Relaxed surfaces of LaPt2Zn4 (P42/mnm)

Miller indices refer to the conventional cell with roughly a = 7.7 Å, c = 4.3 Å. A slab's termination, or an adsorbate's site, needn't be the most stable one. Unless it was free, the lattice is the bulk crystal's, which may come from another functional.

A (100) slab with H added as an adsorbate (1 H, 4 La, 8 Pt and 16 Zn atoms), relaxed in RPBE with the first 15 atoms held:
29
Lattice="7.7807 0 0 0 8.6266 0 0 0 23.4207" pbc="T T F"
La 0.212 0 6.936
Zn 4.734 2.156 7.467
Zn 4.734 6.471 7.467
Zn 3.304 0 7.777
Zn 3.117 4.313 7.755
Pt 1.844 2.082 8.26
Pt 1.844 6.545 8.26
Pt 5.738 0 8.748
Pt 5.569 4.313 8.674
Zn 7.128 2.236 9.136
Zn 7.128 6.391 9.136
Zn 1.116 4.313 9.578
Zn 1.186 0 9.862
La 3.89 2.157 10.46
La 3.89 6.47 10.46
Zn 6.627 4.383 11.077
Zn 6.642 8.574 11.314
Zn 0.721 2.085 11.578
Zn 0.616 6.558 11.895
Pt 2.087 4.374 12.075
Pt 2.206 8.607 12.236
Pt 6.045 2.223 12.56
Pt 5.858 6.405 12.685
Zn 4.631 0.11 13.126
Zn 4.507 4.21 13.116
Zn 3.155 6.465 13.435
Zn 2.689 2.168 13.599
La 0.001 4.017 14.014
H 1.75 2.601 14.971

A (100) slab with H added as an adsorbate (1 H, 4 La, 8 Pt and 16 Zn atoms), relaxed in RPBE with the first 15 atoms held:
29
Lattice="7.7807 0 0 0 8.6266 0 0 0 23.4207" pbc="T T F"
La 0.212 0 6.936
Zn 4.734 2.156 7.467
Zn 4.734 6.471 7.467
Zn 3.304 0 7.777
Zn 3.117 4.313 7.755
Pt 1.844 2.082 8.26
Pt 1.844 6.545 8.26
Pt 5.738 0 8.748
Pt 5.569 4.313 8.674
Zn 7.128 2.236 9.136
Zn 7.128 6.391 9.136
Zn 1.116 4.313 9.578
Zn 1.186 0 9.862
La 3.89 2.157 10.46
La 3.89 6.47 10.46
Zn 6.6 4.197 11.1
Zn 6.632 0.124 11.325
Zn 0.689 6.551 11.654
Zn 0.662 2.069 11.987
Pt 2.07 4.298 12.171
Pt 2.237 8.62 12.235
Pt 5.993 6.433 12.545
Pt 5.998 2.239 12.935
Zn 4.534 4.357 13.075
Zn 4.689 8.611 13.139
Zn 3.188 2.156 13.429
Zn 3.011 6.467 13.467
La 7.649 4.533 14.049
H 6.844 2.258 14.431

A (100) slab with H added as an adsorbate (1 H, 4 La, 8 Pt and 16 Zn atoms), relaxed in RPBE with the first 15 atoms held:
29
Lattice="7.7807 0 0 0 8.6266 0 0 0 23.4207" pbc="T T F"
La 0.212 0 6.936
Zn 4.734 2.156 7.467
Zn 4.734 6.471 7.467
Zn 3.304 0 7.777
Zn 3.117 4.313 7.755
Pt 1.844 2.082 8.26
Pt 1.844 6.545 8.26
Pt 5.738 0 8.748
Pt 5.569 4.313 8.674
Zn 7.128 2.236 9.136
Zn 7.128 6.391 9.136
Zn 1.116 4.313 9.578
Zn 1.186 0 9.862
La 3.89 2.157 10.46
La 3.89 6.47 10.46
Zn 6.566 4.224 11.089
Zn 6.62 0.011 11.313
Zn 0.653 6.57 11.738
Zn 0.632 2.085 11.796
Pt 2.244 0.016 12.236
Pt 2.053 4.349 12.161
Pt 5.941 6.396 12.628
Pt 6.021 2.23 12.894
Zn 4.485 4.298 13.108
Zn 4.662 8.604 13.196
Zn 2.865 2.194 13.465
Zn 3.051 6.473 13.465
La 7.582 4.391 14.012
H 5.77 1.242 14.222

A (100) slab (4 La, 8 Pt and 16 Zn atoms), relaxed in RPBE with the first 15 atoms held:
28
Lattice="7.7807 0 0 0 8.6266 0 0 0 23.4207" pbc="T T F"
La 0.212 0 6.936
Zn 4.734 2.156 7.467
Zn 4.734 6.471 7.467
Zn 3.304 0 7.777
Zn 3.117 4.313 7.755
Pt 1.844 2.082 8.26
Pt 1.844 6.545 8.26
Pt 5.738 0 8.748
Pt 5.569 4.313 8.674
Zn 7.128 2.236 9.136
Zn 7.128 6.391 9.136
Zn 1.116 4.313 9.578
Zn 1.186 0 9.862
La 3.89 2.157 10.46
La 3.89 6.47 10.46
Zn 6.599 4.321 11.059
Zn 6.646 8.613 11.333
Zn 0.658 2.069 11.78
Zn 0.64 6.545 11.797
Pt 2.039 4.319 12.169
Pt 2.209 8.611 12.242
Pt 5.947 2.234 12.646
Pt 5.912 6.382 12.672
Zn 4.658 0.013 13.137
Zn 4.465 4.291 13.156
Zn 3.005 2.148 13.456
Zn 3.063 6.466 13.461
La 7.563 4.296 13.989

A (100) slab with OH added as an adsorbate (1 H, 4 La, 1 O, 8 Pt and 16 Zn atoms), relaxed in RPBE with the first 15 atoms held:
30
Lattice="7.7807 0 0 0 8.6266 0 0 0 23.4207" pbc="T T F"
La 0.212 0 6.936
Zn 4.734 2.156 7.467
Zn 4.734 6.471 7.467
Zn 3.304 0 7.777
Zn 3.117 4.313 7.755
Pt 1.844 2.082 8.26
Pt 1.844 6.545 8.26
Pt 5.738 0 8.748
Pt 5.569 4.313 8.674
Zn 7.128 2.236 9.136
Zn 7.128 6.391 9.136
Zn 1.116 4.313 9.578
Zn 1.186 0 9.862
La 3.89 2.157 10.46
La 3.89 6.47 10.46
Zn 6.642 4.313 11.097
Zn 6.66 0 11.321
Zn 0.641 2.102 11.8
Zn 0.641 6.524 11.8
Pt 2.07 4.313 12.14
Pt 2.173 0 12.249
Pt 5.9 2.214 12.604
Pt 5.9 6.412 12.604
Zn 4.63 0 13.122
Zn 4.497 4.313 13.106
Zn 3.036 2.164 13.428
Zn 3.036 6.462 13.428
La 7.593 4.313 14.256
O 7.742 4.313 16.381
H 7.705 4.313 17.348

A (100) slab with OH added as an adsorbate (1 H, 4 La, 1 O, 8 Pt and 16 Zn atoms), relaxed in RPBE with the first 15 atoms held:
30
Lattice="7.7807 0 0 0 8.6266 0 0 0 23.4207" pbc="T T F"
La 0.212 0 6.936
Zn 4.734 2.156 7.467
Zn 4.734 6.471 7.467
Zn 3.304 0 7.777
Zn 3.117 4.313 7.755
Pt 1.844 2.082 8.26
Pt 1.844 6.545 8.26
Pt 5.738 0 8.748
Pt 5.569 4.313 8.674
Zn 7.128 2.236 9.136
Zn 7.128 6.391 9.136
Zn 1.116 4.313 9.578
Zn 1.186 0 9.862
La 3.89 2.157 10.46
La 3.89 6.47 10.46
Zn 6.624 4.376 11.089
Zn 6.647 8.579 11.318
Zn 0.702 2.095 11.594
Zn 0.614 6.534 11.872
Pt 2.088 4.358 12.082
Pt 2.185 8.6 12.239
Pt 6.026 2.217 12.557
Pt 5.849 6.411 12.673
Zn 4.622 0.09 13.12
Zn 4.51 4.227 13.109
Zn 3.125 6.46 13.441
Zn 2.769 2.181 13.512
La 7.761 4.037 14.098
O 1.39 2.568 15.211
H 1.206 1.696 15.595

A (211) slab (6 La, 12 Pt and 24 Zn atoms), relaxed in RPBE:
42
Lattice="8.8963 0 0 -4.1826 10.8381 0 0 0 22.882" pbc="T T F"
Zn 5.634 0.196 7.941
Pt 4.082 2.268 8.138
Zn 3.002 8.325 8.155
Zn 1.824 3.469 8.342
Pt -0.158 1.869 8.605
Zn 1.189 6.339 8.621
Zn -0.691 4.493 8.819
La 4.674 5.254 8.808
Zn -1.423 7.216 8.8
La -1.934 10.798 8.78
Pt 0.63 8.85 9.035
Zn 6.341 2.34 9.407
Pt 5.181 8.26 9.477
Zn 3.648 10.54 9.655
Zn 3.607 2.663 10.632
Pt 2.232 4.954 10.596
Zn 5.092 0.01 10.736
Pt 6.665 4.397 11.004
Zn -0.177 5.993 11.228
Zn -0.85 8.792 11.252
La 0.266 2.459 11.441
La 2.622 7.878 11.441
Zn 6.095 6.965 11.63
Zn -3.475 9.764 11.654
Pt 2.763 0.522 11.878
Zn 4.336 4.909 12.146
Zn 5.821 2.256 12.25
Pt 3.013 10.802 12.286
Zn 1.597 5.217 13.227
Pt 0.064 7.496 13.405
Zn 3.086 2.578 13.475
Pt 4.615 6.907 13.848
Zn 1.222 0.425 14.063
La -1.717 4.959 14.103
Zn -2.228 8.541 14.082
La 0.571 10.503 14.074
Pt 0.689 3.05 14.277
Zn 4.056 9.418 14.261
Zn 7.603 1.45 14.54
Pt 5.345 2.651 14.744
Zn 2.243 7.432 14.727
Zn 3.794 4.723 14.941

A (211) slab with H added as an adsorbate (1 H, 6 La, 12 Pt and 24 Zn atoms), relaxed in RPBE with the first 23 atoms held:
43
Lattice="8.8963 0 0 -4.1826 10.8381 0 0 0 22.882" pbc="T T F"
Zn 5.634 0.196 6.691
Pt 4.082 2.268 6.888
Zn 3.002 8.325 6.905
Zn 1.824 3.469 7.092
Pt -0.158 1.869 7.355
Zn 1.189 6.339 7.371
Zn -1.423 7.216 7.55
La -1.934 10.798 7.53
Zn -0.691 4.493 7.569
La 4.674 5.254 7.558
Pt 0.63 8.85 7.785
Zn 6.341 2.34 8.157
Pt 5.181 8.26 8.227
Zn 3.648 10.54 8.405
Pt 2.232 4.954 9.346
Zn 3.607 2.663 9.382
Zn 5.092 0.01 9.486
Pt 6.665 4.397 9.754
Zn -0.177 5.993 9.978
Zn -0.85 8.792 10.002
La 0.266 2.459 10.191
La 2.622 7.878 10.191
Zn 6.095 6.965 10.38
Zn -3.493 9.754 10.409
Pt 2.743 0.506 10.585
Zn 4.341 4.893 10.902
Zn 5.771 2.267 11.018
Pt 2.996 10.805 11.055
Zn 1.58 5.233 11.972
Zn 3.129 2.542 12.203
Pt 0.044 7.492 12.155
Pt 4.578 6.886 12.591
Zn 1.26 0.422 12.823
La 0.53 10.503 12.836
La -1.75 4.938 12.858
Zn -2.248 8.52 12.866
Pt 0.727 3.043 13.006
Zn 4.06 9.409 12.999
Zn 7.616 1.477 13.223
Zn 2.221 7.457 13.483
Pt 5.339 2.653 13.593
Zn 3.73 4.696 13.683
H 5.719 2.565 15.161

A (211) slab with OH added as an adsorbate (1 H, 6 La, 1 O, 12 Pt and 24 Zn atoms), relaxed in RPBE with the first 23 atoms held:
44
Lattice="8.8963 0 0 -4.1826 10.8381 0 0 0 22.882" pbc="T T F"
Zn 5.634 0.196 6.691
Pt 4.082 2.268 6.888
Zn 3.002 8.325 6.905
Zn 1.824 3.469 7.092
Pt -0.158 1.869 7.355
Zn 1.189 6.339 7.371
Zn -1.423 7.216 7.55
La -1.934 10.798 7.53
Zn -0.691 4.493 7.569
La 4.674 5.254 7.558
Pt 0.63 8.85 7.785
Zn 6.341 2.34 8.157
Pt 5.181 8.26 8.227
Zn 3.648 10.54 8.405
Pt 2.232 4.954 9.346
Zn 3.607 2.663 9.382
Zn 5.092 0.01 9.486
Pt 6.665 4.397 9.754
Zn -0.177 5.993 9.978
Zn -0.85 8.792 10.002
La 0.266 2.459 10.191
La 2.622 7.878 10.191
Zn 6.095 6.965 10.38
Zn -3.476 9.785 10.366
Pt 2.756 0.522 10.587
Zn 4.335 4.899 10.89
Zn 5.79 2.234 11.005
Pt 2.997 10.813 11.051
Zn 1.622 5.282 12.025
Pt 0.023 7.457 12.106
Zn 3.125 2.531 12.229
Pt 4.506 6.889 12.595
Zn 1.281 0.449 12.816
La -1.733 4.971 12.842
Zn -2.241 8.479 12.837
Zn 4.164 9.412 12.873
Pt 0.751 3.078 13.033
La 0.605 10.423 13.076
Zn 7.639 1.513 13.221
Pt 5.37 2.678 13.503
Zn 2.176 7.541 13.565
Zn 3.774 4.697 13.717
O 1.627 9.217 14.794
H 2.274 9.458 15.476

A (211) slab with OH added as an adsorbate (1 H, 6 La, 1 O, 12 Pt and 24 Zn atoms), relaxed in RPBE with the first 23 atoms held:
44
Lattice="8.8963 0 0 -4.1826 10.8381 0 0 0 22.882" pbc="T T F"
Zn 5.634 0.196 6.691
Pt 4.082 2.268 6.888
Zn 3.002 8.325 6.905
Zn 1.824 3.469 7.092
Pt -0.158 1.869 7.355
Zn 1.189 6.339 7.371
Zn -1.423 7.216 7.55
La -1.934 10.798 7.53
Zn -0.691 4.493 7.569
La 4.674 5.254 7.558
Pt 0.63 8.85 7.785
Zn 6.341 2.34 8.157
Pt 5.181 8.26 8.227
Zn 3.648 10.54 8.405
Pt 2.232 4.954 9.346
Zn 3.607 2.663 9.382
Zn 5.092 0.01 9.486
Pt 6.665 4.397 9.754
Zn -0.177 5.993 9.978
Zn -0.85 8.792 10.002
La 0.266 2.459 10.191
La 2.622 7.878 10.191
Zn 6.095 6.965 10.38
Zn -3.443 9.735 10.466
Pt 2.771 0.543 10.627
Zn 4.338 4.945 10.903
Zn 5.79 2.228 10.995
Pt 3.023 10.803 11.02
Zn 1.627 5.213 11.983
Pt 0.064 7.442 12.137
Zn 3.075 2.646 12.19
Pt 4.585 6.943 12.633
Zn 1.191 0.519 12.763
La -1.73 4.921 12.84
Pt 0.663 3.079 13.038
Zn 3.943 9.406 12.987
La 0.394 10.472 12.95
Zn -2.176 8.26 13.143
Zn 7.565 1.451 13.271
Pt 5.323 2.672 13.48
Zn 2.204 7.411 13.506
Zn 3.823 4.759 13.749
O -1.589 10.275 14.224
H -1.953 10.289 15.124

A (221) slab with H added as an adsorbate (1 H, 16 La, 32 Pt and 64 Zn atoms), relaxed in RPBE with the first 77 atoms held:
113
Lattice="11.6172 0 0 1.1947 19.3827 0 0 0 24.9174" pbc="T T F"
La 0.189 0.113 6.912
Pt 1.935 7.222 7.22
Pt 8.328 17.019 7.158
Zn 4.5 6.886 7.471
Zn 3.04 9.582 7.456
Zn 10.915 16.645 7.47
Zn 9.451 19.361 7.5
Zn 2.439 4.736 7.625
Zn 11.781 9.039 7.6
Zn 4.385 11.996 7.613
Zn 8.832 14.522 7.564
Zn 2.076 16.329 7.578
Zn 6.489 18.773 7.604
Zn 9.574 2.433 7.679
Zn 7.235 6.73 7.688
Pt 0.572 2.906 7.832
Pt 6.854 12.859 7.824
La 5.517 15.451 7.755
Pt 3.918 18.229 7.807
La 10.741 5.754 7.856
Pt 9.314 8.305 7.89
Zn 1.586 11.766 7.946
Zn 5.518 4.516 8.028
Zn 11.915 14.166 7.953
Zn 6.797 2.153 8.052
Pt 2.831 13.981 8.461
Pt 8.046 4.361 8.586
La 9.526 11.347 8.753
La 3.253 1.743 8.911
Pt 4.921 8.861 9.182
Pt 11.38 18.64 9.24
Zn 6.164 11.13 9.628
Zn 7.495 8.701 9.69
Zn 11.437 1.516 9.887
Pt 0.684 10.318 9.909
Pt 10.191 14.286 9.871
Zn 2.34 18.392 9.863
Pt 5.946 0.617 9.966
Pt 3.805 4.597 9.998
La 8.615 17.146 9.969
Zn 5.697 6.541 10.133
La 2.28 7.427 10.058
Zn 3.357 10.779 10.057
Zn 7.574 13.786 10.098
Zn 12.053 16.244 10.089
Zn 5.233 18.103 10.103
Zn 8.604 1.147 10.162
Zn 1.171 4.091 10.156
Zn 10.524 8.353 10.161
Zn 4.602 13.378 10.305
Zn 3.256 15.815 10.307
Zn 9.811 3.722 10.427
Zn 8.557 6.167 10.418
Pt 5.875 15.666 10.79
Pt 11.169 5.957 11.003
La 1.177 13.111 11.141
La 6.424 3.47 11.276
Pt 8.048 10.624 11.414
Pt 1.726 0.914 11.628
Zn 10.66 10.414 11.999
Zn 9.407 12.859 11.99
Zn 4.345 0.765 12.11
Zn 2.999 3.203 12.112
Zn 7.165 0.336 12.329
Zn 11.643 2.794 12.319
Zn 8.693 8.227 12.256
Zn 1.904 10.04 12.284
Zn 6.43 12.489 12.262
Zn 10.614 15.434 12.255
Zn 3.562 17.86 12.315
Zn 4.244 5.801 12.36
La 5.321 9.153 12.359
Pt 3.795 11.984 12.419
La 11.798 18.818 12.449
Pt 9.027 2.295 12.546
Pt 6.916 6.262 12.509
Pt 1.655 15.963 12.452
Zn 7.74 15.048 12.571
Zn 6.456 17.569 12.552
Zn 11.721 7.886 12.73
Zn 1.434 5.449 12.788
Pt 2.678 7.717 13.225
Pt 9.036 17.319 13.153
La 4.357 14.848 13.509
La 9.696 5.247 13.666
Pt 11.171 12.235 13.826
Pt 4.777 2.612 13.946
Zn 2.082 12.056 14.389
Zn 12.435 14.434 14.375
Zn 7.308 2.421 14.467
Zn 6.025 4.821 14.483
Pt 9.898 8.3 14.519
La 8.46 10.84 14.549
Pt 0.749 3.716 14.594
Pt 4.886 17.759 14.611
La 2.088 1.124 14.667
Zn 11.978 9.865 14.733
Zn 5.124 11.792 14.735
Pt 6.982 13.657 14.665
Zn 9.636 14.176 14.679
Zn 3.213 4.585 14.796
Zn 7.442 7.533 14.829
Zn 2.314 17.192 14.813
Zn 5.531 0.283 14.859
Zn 10.382 2.063 14.857
Zn 10.97 16.609 14.921
Zn 9.499 19.327 14.939
Zn 4.548 6.985 14.963
Zn 3.08 9.672 14.963
Pt 5.655 9.338 15.201
Pt 12.088 18.948 15.259
La 7.458 16.557 15.503
H 6.721 13.898 16.259

A (221) slab with H added as an adsorbate (1 H, 16 La, 32 Pt and 64 Zn atoms), relaxed in RPBE with the first 77 atoms held:
113
Lattice="11.6172 0 0 1.1947 19.3827 0 0 0 24.9174" pbc="T T F"
La 0.189 0.113 6.912
Pt 1.935 7.222 7.22
Pt 8.328 17.019 7.158
Zn 4.5 6.886 7.471
Zn 3.04 9.582 7.456
Zn 10.915 16.645 7.47
Zn 9.451 19.361 7.5
Zn 2.439 4.736 7.625
Zn 11.781 9.039 7.6
Zn 4.385 11.996 7.613
Zn 8.832 14.522 7.564
Zn 2.076 16.329 7.578
Zn 6.489 18.773 7.604
Zn 9.574 2.433 7.679
Zn 7.235 6.73 7.688
Pt 0.572 2.906 7.832
Pt 6.854 12.859 7.824
La 5.517 15.451 7.755
Pt 3.918 18.229 7.807
La 10.741 5.754 7.856
Pt 9.314 8.305 7.89
Zn 1.586 11.766 7.946
Zn 5.518 4.516 8.028
Zn 11.915 14.166 7.953
Zn 6.797 2.153 8.052
Pt 2.831 13.981 8.461
Pt 8.046 4.361 8.586
La 9.526 11.347 8.753
La 3.253 1.743 8.911
Pt 4.921 8.861 9.182
Pt 11.38 18.64 9.24
Zn 6.164 11.13 9.628
Zn 7.495 8.701 9.69
Zn 11.437 1.516 9.887
Pt 0.684 10.318 9.909
Pt 10.191 14.286 9.871
Zn 2.34 18.392 9.863
Pt 5.946 0.617 9.966
Pt 3.805 4.597 9.998
La 8.615 17.146 9.969
Zn 5.697 6.541 10.133
La 2.28 7.427 10.058
Zn 3.357 10.779 10.057
Zn 7.574 13.786 10.098
Zn 12.053 16.244 10.089
Zn 5.233 18.103 10.103
Zn 8.604 1.147 10.162
Zn 1.171 4.091 10.156
Zn 10.524 8.353 10.161
Zn 4.602 13.378 10.305
Zn 3.256 15.815 10.307
Zn 9.811 3.722 10.427
Zn 8.557 6.167 10.418
Pt 5.875 15.666 10.79
Pt 11.169 5.957 11.003
La 1.177 13.111 11.141
La 6.424 3.47 11.276
Pt 8.048 10.624 11.414
Pt 1.726 0.914 11.628
Zn 10.66 10.414 11.999
Zn 9.407 12.859 11.99
Zn 4.345 0.765 12.11
Zn 2.999 3.203 12.112
Zn 7.165 0.336 12.329
Zn 11.643 2.794 12.319
Zn 8.693 8.227 12.256
Zn 1.904 10.04 12.284
Zn 6.43 12.489 12.262
Zn 10.614 15.434 12.255
Zn 3.562 17.86 12.315
Zn 4.244 5.801 12.36
La 5.321 9.153 12.359
Pt 3.795 11.984 12.419
La 11.798 18.818 12.449
Pt 9.027 2.295 12.546
Pt 6.916 6.262 12.509
Pt 1.655 15.963 12.452
Zn 7.785 15.065 12.53
Zn 6.459 17.575 12.55
Zn 11.678 7.882 12.736
Zn 1.432 5.452 12.788
Pt 2.655 7.719 13.221
Pt 9.036 17.325 13.175
La 4.353 14.844 13.503
La 9.701 5.256 13.659
Pt 11.174 12.232 13.825
Pt 4.777 2.601 13.95
Zn 2.086 12.073 14.387
Zn 12.426 14.439 14.372
Zn 7.306 2.421 14.466
Zn 6.001 4.825 14.477
Pt 0.747 3.721 14.595
Pt 9.913 8.317 14.614
La 8.476 10.832 14.568
Pt 7.03 13.675 14.583
Pt 4.88 17.739 14.604
La 2.084 1.13 14.663
Zn 12.002 9.87 14.721
Zn 9.644 14.152 14.741
Zn 5.53 0.255 14.845
Zn 3.214 4.585 14.796
Zn 7.409 7.556 14.766
Zn 5.158 11.854 14.795
Zn 2.307 17.188 14.817
Zn 10.38 2.066 14.855
Zn 3.088 9.691 14.941
Zn 10.963 16.607 14.922
Zn 9.498 19.323 14.949
Zn 4.525 7.005 14.967
Pt 5.649 9.364 15.191
Pt 12.086 18.949 15.256
La 7.415 16.477 15.501
H 9.865 8.252 16.228

A (221) slab with OH added as an adsorbate (1 H, 16 La, 1 O, 32 Pt and 64 Zn atoms), relaxed in RPBE with the first 77 atoms held:
114
Lattice="11.6172 0 0 1.1947 19.3827 0 0 0 24.9174" pbc="T T F"
La 0.189 0.113 6.912
Pt 1.935 7.222 7.22
Pt 8.328 17.019 7.158
Zn 4.5 6.886 7.471
Zn 3.04 9.582 7.456
Zn 10.915 16.645 7.47
Zn 9.451 19.361 7.5
Zn 2.439 4.736 7.625
Zn 11.781 9.039 7.6
Zn 4.385 11.996 7.613
Zn 8.832 14.522 7.564
Zn 2.076 16.329 7.578
Zn 6.489 18.773 7.604
Zn 9.574 2.433 7.679
Zn 7.235 6.73 7.688
Pt 0.572 2.906 7.832
Pt 6.854 12.859 7.824
La 5.517 15.451 7.755
Pt 3.918 18.229 7.807
La 10.741 5.754 7.856
Pt 9.314 8.305 7.89
Zn 1.586 11.766 7.946
Zn 5.518 4.516 8.028
Zn 11.915 14.166 7.953
Zn 6.797 2.153 8.052
Pt 2.831 13.981 8.461
Pt 8.046 4.361 8.586
La 9.526 11.347 8.753
La 3.253 1.743 8.911
Pt 4.921 8.861 9.182
Pt 11.38 18.64 9.24
Zn 6.164 11.13 9.628
Zn 7.495 8.701 9.69
Zn 11.437 1.516 9.887
Pt 0.684 10.318 9.909
Pt 10.191 14.286 9.871
Zn 2.34 18.392 9.863
Pt 5.946 0.617 9.966
Pt 3.805 4.597 9.998
La 8.615 17.146 9.969
Zn 5.697 6.541 10.133
La 2.28 7.427 10.058
Zn 3.357 10.779 10.057
Zn 7.574 13.786 10.098
Zn 12.053 16.244 10.089
Zn 5.233 18.103 10.103
Zn 8.604 1.147 10.162
Zn 1.171 4.091 10.156
Zn 10.524 8.353 10.161
Zn 4.602 13.378 10.305
Zn 3.256 15.815 10.307
Zn 9.811 3.722 10.427
Zn 8.557 6.167 10.418
Pt 5.875 15.666 10.79
Pt 11.169 5.957 11.003
La 1.177 13.111 11.141
La 6.424 3.47 11.276
Pt 8.048 10.624 11.414
Pt 1.726 0.914 11.628
Zn 10.66 10.414 11.999
Zn 9.407 12.859 11.99
Zn 4.345 0.765 12.11
Zn 2.999 3.203 12.112
Zn 7.165 0.336 12.329
Zn 11.643 2.794 12.319
Zn 8.693 8.227 12.256
Zn 1.904 10.04 12.284
Zn 6.43 12.489 12.262
Zn 10.614 15.434 12.255
Zn 3.562 17.86 12.315
Zn 4.244 5.801 12.36
La 5.321 9.153 12.359
Pt 3.795 11.984 12.419
La 11.798 18.818 12.449
Pt 9.027 2.295 12.546
Pt 6.916 6.262 12.509
Pt 1.655 15.963 12.452
Zn 7.782 15.103 12.578
Zn 6.489 17.552 12.605
Zn 11.721 7.887 12.725
Zn 1.438 5.451 12.785
Pt 2.68 7.718 13.226
Pt 9.068 17.34 13.221
La 4.377 14.849 13.507
La 9.693 5.243 13.665
Pt 11.174 12.232 13.83
Pt 4.777 2.592 13.952
Zn 2.086 12.066 14.387
Zn 12.433 14.431 14.373
Zn 7.303 2.409 14.469
Zn 6.015 4.811 14.47
Pt 9.901 8.283 14.522
Pt 0.754 3.718 14.59
La 8.473 10.832 14.569
Pt 7.034 13.616 14.565
Pt 4.834 17.765 14.59
La 2.093 1.108 14.67
Zn 11.975 9.863 14.732
Zn 9.622 14.18 14.665
Zn 5.542 0.212 14.773
Zn 3.222 4.577 14.8
Zn 7.44 7.536 14.829
Zn 5.142 11.835 14.796
Zn 2.293 17.168 14.823
Zn 10.39 2.067 14.858
Zn 10.997 16.603 14.906
Zn 9.516 19.35 14.93
Zn 4.554 6.99 14.962
Zn 3.089 9.686 14.951
Pt 5.657 9.349 15.194
Pt 12.096 18.953 15.257
La 7.372 16.437 15.9
O 7.639 16.549 17.991
H 7.785 16.616 18.944

A (221) slab (16 La, 32 Pt and 64 Zn atoms), relaxed in RPBE with the first 77 atoms held:
112
Lattice="11.6172 0 0 1.1947 19.3827 0 0 0 24.9174" pbc="T T F"
La 0.189 0.113 6.912
Pt 1.935 7.222 7.22
Pt 8.328 17.019 7.158
Zn 4.5 6.886 7.471
Zn 3.04 9.582 7.456
Zn 10.915 16.645 7.47
Zn 9.451 19.361 7.5
Zn 2.439 4.736 7.625
Zn 11.781 9.039 7.6
Zn 4.385 11.996 7.613
Zn 8.832 14.522 7.564
Zn 2.076 16.329 7.578
Zn 6.489 18.773 7.604
Zn 9.574 2.433 7.679
Zn 7.235 6.73 7.688
Pt 0.572 2.906 7.832
Pt 6.854 12.859 7.824
La 5.517 15.451 7.755
Pt 3.918 18.229 7.807
La 10.741 5.754 7.856
Pt 9.314 8.305 7.89
Zn 1.586 11.766 7.946
Zn 5.518 4.516 8.028
Zn 11.915 14.166 7.953
Zn 6.797 2.153 8.052
Pt 2.831 13.981 8.461
Pt 8.046 4.361 8.586
La 9.526 11.347 8.753
La 3.253 1.743 8.911
Pt 4.921 8.861 9.182
Pt 11.38 18.64 9.24
Zn 6.164 11.13 9.628
Zn 7.495 8.701 9.69
Zn 11.437 1.516 9.887
Pt 0.684 10.318 9.909
Pt 10.191 14.286 9.871
Zn 2.34 18.392 9.863
Pt 5.946 0.617 9.966
Pt 3.805 4.597 9.998
La 8.615 17.146 9.969
Zn 5.697 6.541 10.133
La 2.28 7.427 10.058
Zn 3.357 10.779 10.057
Zn 7.574 13.786 10.098
Zn 12.053 16.244 10.089
Zn 5.233 18.103 10.103
Zn 8.604 1.147 10.162
Zn 1.171 4.091 10.156
Zn 10.524 8.353 10.161
Zn 4.602 13.378 10.305
Zn 3.256 15.815 10.307
Zn 9.811 3.722 10.427
Zn 8.557 6.167 10.418
Pt 5.875 15.666 10.79
Pt 11.169 5.957 11.003
La 1.177 13.111 11.141
La 6.424 3.47 11.276
Pt 8.048 10.624 11.414
Pt 1.726 0.914 11.628
Zn 10.66 10.414 11.999
Zn 9.407 12.859 11.99
Zn 4.345 0.765 12.11
Zn 2.999 3.203 12.112
Zn 7.165 0.336 12.329
Zn 11.643 2.794 12.319
Zn 8.693 8.227 12.256
Zn 1.904 10.04 12.284
Zn 6.43 12.489 12.262
Zn 10.614 15.434 12.255
Zn 3.562 17.86 12.315
Zn 4.244 5.801 12.36
La 5.321 9.153 12.359
Pt 3.795 11.984 12.419
La 11.798 18.818 12.449
Pt 9.027 2.295 12.546
Pt 6.916 6.262 12.509
Pt 1.655 15.963 12.452
Zn 7.781 15.067 12.534
Zn 6.46 17.572 12.555
Zn 11.721 7.886 12.728
Zn 1.437 5.45 12.789
Pt 2.68 7.718 13.227
Pt 9.039 17.326 13.189
La 4.35 14.837 13.507
La 9.693 5.243 13.667
Pt 11.174 12.228 13.829
Pt 4.776 2.597 13.953
Zn 2.085 12.065 14.39
Zn 12.428 14.433 14.372
Zn 7.305 2.41 14.467
Zn 6.017 4.815 14.476
Pt 9.902 8.281 14.524
Pt 0.749 3.718 14.594
La 8.48 10.822 14.563
Pt 7.02 13.676 14.591
Pt 4.875 17.728 14.609
La 2.085 1.124 14.663
Zn 11.978 9.858 14.734
Zn 9.635 14.148 14.722
Zn 5.522 0.246 14.835
Zn 3.219 4.584 14.798
Zn 7.438 7.535 14.83
Zn 5.159 11.844 14.797
Zn 2.304 17.178 14.82
Zn 10.383 2.062 14.857
Zn 3.091 9.69 14.947
Zn 10.971 16.602 14.917
Zn 9.503 19.326 14.948
Zn 4.557 6.995 14.963
Pt 5.66 9.356 15.192
Pt 12.09 18.946 15.259
La 7.41 16.469 15.506

A (100) slab with O added as an adsorbate (4 La, 1 O, 8 Pt and 16 Zn atoms), relaxed in RPBE with the first 15 atoms held:
29
Lattice="7.7807 0 0 0 8.6266 0 0 0 23.4207" pbc="T T F"
La 0.212 0 6.936
Zn 4.734 2.156 7.467
Zn 4.734 6.471 7.467
Zn 3.304 0 7.777
Zn 3.117 4.313 7.755
Pt 1.844 2.082 8.26
Pt 1.844 6.545 8.26
Pt 5.738 0 8.748
Pt 5.569 4.313 8.674
Zn 7.128 2.236 9.136
Zn 7.128 6.391 9.136
Zn 1.116 4.313 9.578
Zn 1.186 0 9.862
La 3.89 2.157 10.46
La 3.89 6.47 10.46
Zn 6.671 4.245 11.137
Zn 6.645 0.051 11.302
Zn 0.708 6.507 11.604
Zn 0.609 2.094 11.911
Pt 2.117 4.246 12.023
Pt 2.175 0.018 12.229
Pt 6.013 6.422 12.521
Pt 5.828 2.196 12.65
Zn 4.524 4.408 13.063
Zn 4.609 8.521 13.113
Zn 3.135 2.168 13.425
Zn 2.72 6.474 13.6
La 0.116 4.666 14.339
O 1.512 5.915 15.069
